Relaxed structures: Fm-3m CaF2(111) on R-3 SbI3(0001)

4 cells of CaF2(111) on 1 of SbI3(0001), with [1-10] along [1-210]; the film is strained by −3.2% and −3.2% in the plane and +3.4% along its normal. The learned potential PET-MAD placed the film on the substrate, for up to three pairs of terminations. DFT then relaxed up to 6 Å on each side of the interface, with the rest of the substrate held and the rest of the film rigid, and the same atoms of each slab alone.

The strained slab of Fm-3m CaF2(111) alone (24 Ca and 48 F atoms), relaxed in r2SCAN+rVV10:
72
Lattice="7.4315 0 0 -3.7157 6.4359 0 0 0 32" pbc="T T F"
F 0.044 2.149 7.062
F 3.759 2.148 7.062
F -1.814 5.366 7.062
F 1.901 5.366 7.062
Ca 1.901 1.076 7.921
Ca 5.617 1.076 7.921
Ca 0.043 4.294 7.922
Ca 3.759 4.294 7.921
F 0.043 0.003 8.762
F 3.759 0.003 8.762
F -1.815 3.221 8.762
F 1.901 3.221 8.762
F 1.9 1.076 10.308
F 5.616 1.076 10.308
F 0.042 4.294 10.307
F 3.758 4.294 10.307
Ca 0.041 0.003 11.146
Ca 3.757 0.003 11.146
Ca -1.816 3.221 11.146
Ca 1.9 3.221 11.146
F 0.041 2.148 11.982
F 3.757 2.148 11.982
F -1.816 5.366 11.982
F 1.899 5.366 11.982
F 0.04 0.003 13.544
F 3.755 0.003 13.544
F -1.818 3.221 13.544
F 1.897 3.221 13.544
Ca 0.039 2.148 14.38
Ca 3.755 2.148 14.38
Ca -1.819 5.366 14.38
Ca 1.897 5.366 14.38
F 1.897 1.076 15.216
F 5.613 1.076 15.216
F 0.04 4.293 15.216
F 3.755 4.293 15.216
F 0.039 2.148 16.785
F 3.755 2.148 16.785
F -1.818 5.366 16.785
F 1.897 5.366 16.785
Ca 1.897 1.076 17.621
Ca 5.613 1.076 17.621
Ca 0.039 4.294 17.621
Ca 3.755 4.294 17.621
F 0.04 0.003 18.457
F 3.755 0.003 18.457
F -1.818 3.221 18.457
F 1.897 3.221 18.457
F 1.898 1.075 20.024
F 5.614 1.075 20.024
F 0.04 4.293 20.024
F 3.756 4.293 20.024
Ca 0.038 0.003 20.869
Ca 3.754 0.003 20.869
Ca -1.82 3.221 20.869
Ca 1.896 3.221 20.869
F 0.041 2.149 21.702
F 3.757 2.149 21.702
F -1.817 5.367 21.702
F 1.899 5.367 21.702
F 0.04 0.002 23.248
F 3.756 0.002 23.248
F -1.817 3.219 23.248
F 1.898 3.219 23.248
Ca 0.04 2.146 24.092
Ca 3.755 2.146 24.092
Ca -1.818 5.364 24.092
Ca 1.898 5.364 24.092
F 1.899 1.077 24.962
F 5.615 1.077 24.962
F 0.041 4.295 24.962
F 3.757 4.295 24.962
